Relaxed crystal structures

Al2O3(CO2) (P63/mmc), relaxed in r2SCAN+rVV10:
{"group": "P6_3/mmc", "cell": {"a": 2.883, "c": 25.045}, "sites": [["Al", "4f", "1/3", "2/3", 0.6947], ["C", "2a", 0, 0, 0], ["O", "2c", "1/3", "2/3", 0.25], ["O", "4e", 0, 0, 0.0464], ["O", "4e", 0, 0, 0.1686]]}

Al2O3(CO2) (P21), relaxed in r2SCAN+rVV10:
{"group": "P2_1", "cell": {"a": 5.938, "b": 5.244, "c": 5.854, "beta": 100.59}, "sites": [["Al", "2a", 0.8638, 0.0117, -0.0119], ["Al", "2a", 0.4095, 0, 0.1169], ["O", "2a", 0.8601, 0.3576, -0.0443], ["O", "2a", 0.4009, 0.323, 1.0284], ["C", "2a", 0.7536, -0.0025, 0.466], ["O", "2a", 0.868, 1.0462, 0.3074], ["O", "2a", 0.5321, -0.0341, 0.4135], ["O", "2a", 0.8554, -0.02, 0.674]]}

Al2O3(CO2) (P-1), relaxed in r2SCAN+rVV10:
{"group": "P-1", "cell": {"a": 4.769, "b": 4.807, "c": 42.808, "alpha": 90.85, "beta": 88.62, "gamma": 120.16}, "sites": [["Al", "2i", 0.3332, 0.6673, 0.0057], ["Al", "2i", 0.6571, 0.3367, 0.0561], ["Al", "2i", -0.0092, 0.001, 0.0446], ["Al", "2i", -0.0181, 0.0055, 0.1065], ["Al", "2i", 0.315, 0.6701, 0.095], ["Al", "2i", 0.3076, 0.6771, 0.157], ["Al", "2i", 0.6375, 0.3385, 0.1449], ["Al", "2i", 0.6583, 0.3524, 0.2052], ["Al", "2i", -0.0461, -0.0036, 0.1982], ["Al", "2i", 0.3038, 0.779, 0.2455], ["O", "2i", 0.3557, 0.3342, 0.0252], ["O", "2i", 0.6621, 0.0287, 0.0252], ["O", "2i", 0.9683, 0.6403, 0.0252], ["O", "2i", 0.2925, 0.0034, 0.0756], ["O", "2i", -0.0144, 0.3091, 0.0756], ["O", "2i", 0.6804, 0.698, 0.0755], ["O", "2i", 0.0044, 0.6725, 0.126], ["O", "2i", 0.3122, 0.3682, 0.1255], ["O", "2i", 0.6163, 0.9782, 0.126], ["O", "2i", 0.9519, 0.3374, 0.176], ["O", "2i", 0.6345, 0.645, 0.1764], ["O", "2i", 0.3295, 0.0417, 0.1765], ["O", "2i", 0.6653, 0.0335, 0.2257], ["O", "2i", -0.0355, 0.7003, 0.2247], ["O", "2i", 0.3116, 0.3472, 0.2299], ["C", "2i", 0.2906, 0.3002, 0.2613], ["O", "2i", 0.2645, 0.5127, 0.2766], ["O", "2i", 0.3028, 1.0726, 0.2731], ["C", "2i", 0.6909, 0.3321, 0.3285], ["O", "2i", 0.804, 0.5897, 0.3183], ["O", "2i", 0.5769, 1.0725, 0.3383], ["C", "2i", 1.0716, 1.0884, 0.3776], ["O", "2i", 0.2067, 0.3505, 0.3683], ["O", "2i", 0.9368, 0.8262, 0.3869], ["C", "2i", 0.442, 0.852, 0.4266], ["O", "2i", 0.5755, 0.1135, 0.4171], ["O", "2i", 0.3086, 0.5906, 0.4361], ["C", "2i", 0.814, 0.6174, 0.4755], ["O", "2i", 0.9476, 0.8789, 0.466], ["O", "2i", 0.6805, 0.3559, 0.485]]}

Al2O3(CO2) (Pbam), relaxed in r2SCAN+rVV10:
{"group": "Pbam", "cell": {"a": 8.658, "b": 11.669, "c": 2.879}, "sites": [["Al", "4g", 0.2279, 0.1135, 0], ["Al", "4h", 0.0044, 0.297, 0.5], ["C", "4g", 0.2233, 0.8683, 0], ["O", "4g", 0.1238, 0.3621, 0], ["O", "4g", 0.15, 0.7703, 0], ["O", "4g", 0.1544, 0.9603, 0], ["O", "4h", 0.1059, 0.1668, 0.5], ["O", "4h", 0.1344, 0.5935, 0.5]]}

Al2O3(CO2) (P2), relaxed in r2SCAN+rVV10:
{"group": "P2", "cell": {"a": 5.144, "b": 4.735, "c": 34.185, "beta": 86.74}, "sites": [["Al", "2e", 0.7096, 0.2355, 0.0208], ["Al", "2e", 0.21, 0.7351, 0.0207], ["Al", "2e", 0.2408, 0.7368, 0.1225], ["Al", "2e", 0.7401, 0.2336, 0.123], ["Al", "2e", 0.321, 0.2358, 0.0811], ["Al", "2e", 0.821, 0.7349, 0.081], ["Al", "2e", 0.7432, 0.25, 0.227], ["Al", "2e", 0.297, 0.7613, 0.2243], ["Al", "2e", 0.8532, 0.7351, 0.1813], ["Al", "2e", 0.3433, 0.2431, 0.1839], ["O", "1c", 0.5, 0.5419, 0], ["O", "1a", 0, 0.4284, 0], ["O", "2e", 0.3565, 0.0818, 0.0312], ["O", "2e", 0.8562, 0.8886, 0.0312], ["O", "2e", 0.0313, 0.0419, 0.1018], ["O", "2e", 0.5307, 0.9288, 0.102], ["O", "2e", 0.8877, 0.5816, 0.1324], ["O", "2e", 0.3856, 0.3899, 0.1334], ["O", "2e", 0.6735, 0.3882, 0.0707], ["O", "2e", 0.175, 0.5821, 0.0705], ["O", "2e", 0.5608, 0.5531, 0.2028], ["O", "2e", 0.0504, 0.435, 0.2043], ["O", "2e", 0.4228, 0.0973, 0.2329], ["O", "2e", -0.0959, 0.8907, 0.2389], ["O", "2e", 0.1983, 0.8914, 0.1731], ["O", "2e", 0.7108, 0.0832, 0.1724], ["O", "2e", 0.7611, 0.4921, 0.2718], ["O", "2e", 0.1691, 0.6516, 0.2744], ["C", "2e", -0.0634, 0.6723, 0.2653], ["C", "2e", 0.8031, 1.0917, 0.3561], ["O", "2e", 0.7886, 0.9119, 0.3333], ["O", "2e", 0.8173, 0.2718, 0.3789], ["C", "2e", 0.3055, 0.5383, 0.357], ["O", "2e", 0.335, 0.3302, 0.3394], ["O", "2e", 0.2757, 0.7459, 0.3747], ["C", "2e", 0.2702, 1.0633, 0.4522], ["O", "2e", 0.2874, 0.2561, 0.4313], ["O", "2e", 0.2532, 0.8704, 0.4731], ["C", "2e", 0.7665, 0.5705, 0.4522], ["O", "2e", 0.7653, 0.7651, 0.4316], ["O", "2e", 0.7675, 0.3758, 0.4728]]}

Al2O3(CO2) (P-1), relaxed in r2SCAN+rVV10:
{"group": "P-1", "cell": {"a": 4.929, "b": 5.13, "c": 7.842, "alpha": 87.92, "beta": 104.64, "gamma": 121.6}, "sites": [["Al", "2i", 0.384, 0.6917, 0.0005], ["Al", "2i", 0.1316, 0.204, 0.2571], ["O", "2i", 0.4159, 0.3952, 0.1349], ["O", "2i", 0.722, 0.0511, 0.1359], ["O", "2i", 0.074, 0.6655, 0.1427], ["C", "2i", 0.161, 0.7078, 0.317], ["O", "2i", 0.1855, 0.9371, 0.3928], ["O", "2i", 0.2179, 0.5214, 0.4049]]}

Al2O3(CO2) (C2/c), relaxed in r2SCAN+rVV10:
{"group": "C2/c", "cell": {"a": 4.81, "b": 8.777, "c": 15.757, "beta": 103.5}, "sites": [["Al", "4e", 0, 0.2722, 0.25], ["Al", "4e", 0, 0.5824, 0.25], ["Al", "8f", 0.1452, -0.0016, 0.372], ["O", "8f", 0.3937, 0.9309, 0.3158], ["O", "8f", 0.8706, 0.1169, 0.3152], ["O", "8f", 0.8828, 0.7537, 0.3229], ["C", "8f", 0.9354, 0.7496, 0.4098], ["O", "8f", 0.0597, 0.8654, 0.4492], ["O", "8f", 0.8611, 0.6362, 0.4475]]}

Al2O3(CO2) (P21/c), relaxed in r2SCAN+rVV10:
{"group": "P2_1/c", "cell": {"a": 5.128, "b": 15.086, "c": 4.909, "beta": 121.22}, "sites": [["Al", "4e", 0.6921, -0.0002, 0.3837], ["Al", "4e", 0.152, 0.1284, 0.0007], ["O", "4e", 0.3712, 0.0679, 0.3477], ["O", "4e", 0.0211, 0.0674, 0.6534], ["O", "4e", 0.6359, 0.0713, -0.0013], ["C", "4e", 0.6438, 0.1584, -0.0007], ["O", "4e", 0.8718, 0.1964, 0.0131], ["O", "4e", 0.4274, 0.2022, -0.0127]]}

Al2O3(CO2) (P-1), relaxed in HSE06+D3:
{"group": "P-1", "cell": {"a": 4.737, "b": 4.782, "c": 45.262, "alpha": 91.74, "beta": 88.75, "gamma": 120.08}, "sites": [["Al", "2i", 0.334, 0.6686, 0.0053], ["Al", "2i", 0.6638, 0.3481, 0.0526], ["Al", "2i", -0.0038, 0.0098, 0.042], ["Al", "2i", -0.0052, 0.027, 0.1], ["Al", "2i", 0.3262, 0.6889, 0.0893], ["Al", "2i", 0.3262, 0.7085, 0.1475], ["Al", "2i", 0.655, 0.3672, 0.1362], ["Al", "2i", 0.6827, 0.3933, 0.1929], ["Al", "2i", -0.0228, 0.0352, 0.1862], ["Al", "2i", 0.3341, 0.8282, 0.2309], ["O", "2i", 0.3586, 0.3392, 0.0236], ["O", "2i", 0.6652, 0.0338, 0.0236], ["O", "2i", 0.9712, 0.6453, 0.0237], ["O", "2i", 0.3016, 0.0184, 0.071], ["O", "2i", -0.0055, 0.324, 0.071], ["O", "2i", 0.6895, 0.7131, 0.0709], ["O", "2i", 0.0194, 0.6978, 0.1184], ["O", "2i", 0.3273, 0.3933, 0.1179], ["O", "2i", 0.6312, 1.0032, 0.1184], ["O", "2i", 0.9727, 0.3719, 0.1654], ["O", "2i", 0.6551, 0.6797, 0.1657], ["O", "2i", 0.3504, 0.0771, 0.1659], ["O", "2i", 0.6933, 0.0788, 0.2122], ["O", "2i", -0.0077, 0.7454, 0.2112], ["O", "2i", 0.3403, 0.3938, 0.2165], ["C", "2i", 0.3224, 0.3526, 0.246], ["O", "2i", 0.2985, 0.5683, 0.2604], ["O", "2i", 0.3353, 1.1268, 0.2571], ["C", "2i", 0.7246, 0.405, 0.3141], ["O", "2i", 0.8383, 0.658, 0.304], ["O", "2i", 0.6105, 1.1506, 0.324], ["C", "2i", 1.1002, 1.1516, 0.3672], ["O", "2i", 0.2344, 0.4145, 0.3592], ["O", "2i", 0.9662, 0.8885, 0.3753], ["C", "2i", 0.4582, 0.8881, 0.4203], ["O", "2i", 0.5901, 0.1489, 0.4118], ["O", "2i", 0.3264, 0.6273, 0.4289], ["C", "2i", 0.8196, 0.6297, 0.4734], ["O", "2i", 0.9517, 0.8909, 0.465], ["O", "2i", 0.6875, 0.3685, 0.4819]]}

Al2O3(CO2) (P-1), relaxed in HSE06+D3:
{"group": "P-1", "cell": {"a": 4.915, "b": 5.11, "c": 7.943, "alpha": 87.84, "beta": 104.48, "gamma": 121.53}, "sites": [["Al", "2i", 0.3845, 0.692, 0.0004], ["Al", "2i", 0.1293, 0.2039, 0.2526], ["O", "2i", 0.4147, 0.395, 0.1326], ["O", "2i", 0.7208, 0.0504, 0.1334], ["O", "2i", 0.0731, 0.6644, 0.1411], ["C", "2i", 0.1587, 0.7068, 0.3119], ["O", "2i", 0.1847, 0.9367, 0.3857], ["O", "2i", 0.2126, 0.5191, 0.3984]]}

Al2O3(CO2) (Pca21), relaxed in r2SCAN+rVV10:
{"group": "Pca2_1", "cell": {"a": 9.792, "b": 6.813, "c": 4.913}, "sites": [["Al", "4a", 0.0992, 0.0157, 0], ["Al", "4a", 0.1608, 0.7344, 0.4761], ["C", "4a", 0.1118, 0.4043, 0.1213], ["O", "4a", 0.0173, 0.585, 0.6242], ["O", "4a", 0.0449, 0.9138, 0.3113], ["O", "4a", 0.1777, 0.2483, 0.0623], ["O", "4a", 0.1845, 0.5578, 0.186], ["O", "4a", 0.195, 0.8594, 0.7979]]}

AlSiO2(BO3) (Pca21), relaxed in r2SCAN+rVV10:
{"group": "Pca2_1", "cell": {"a": 9.889, "b": 6.702, "c": 5.022}, "sites": [["Si", "4a", 0.0949, 0.016, 0], ["Al", "4a", 0.1885, 0.6749, 0.6203], ["B", "4a", 0.107, 0.3777, 0.2078], ["O", "4a", 0.027, 0.6144, 0.7235], ["O", "4a", -0.0033, 0.9354, 0.2382], ["O", "4a", 0.1729, 0.2155, 0.0987], ["O", "4a", 0.188, 0.5326, 0.3031], ["O", "4a", 0.2089, 0.85, 0.921]]}

AlSiO2(BO3) (P-1), relaxed in r2SCAN+rVV10:
{"group": "P-1", "cell": {"a": 4.719, "b": 5.091, "c": 8.033, "alpha": 87.67, "beta": 103.41, "gamma": 122.71}, "sites": [["Al", "2i", 0.3608, 0.6803, 0.0001], ["Si", "2i", 0.1315, 0.2091, 0.2603], ["O", "2i", 0.4065, 0.3792, 0.1372], ["O", "2i", 0.7321, 0.0425, 0.1374], ["O", "2i", 0.0647, 0.6611, 0.1281], ["B", "2i", 0.1533, 0.7082, 0.3056], ["O", "2i", 0.1882, 0.9649, 0.3784], ["O", "2i", 0.1984, 0.4907, 0.3908]]}

Al2O3(CO2) (Pca21), relaxed in HSE06+D3:
{"group": "Pca2_1", "cell": {"a": 9.772, "b": 6.804, "c": 4.9}, "sites": [["Al", "4a", 0.0996, 0.0153, 0], ["Al", "4a", 0.1603, 0.7352, 0.4752], ["C", "4a", 0.1115, 0.4041, 0.1231], ["O", "4a", 0.0172, 0.5859, 0.6247], ["O", "4a", 0.0443, 0.9138, 0.3107], ["O", "4a", 0.1769, 0.2482, 0.0657], ["O", "4a", 0.1835, 0.5572, 0.187], ["O", "4a", 0.1956, 0.8597, 0.7968]]}
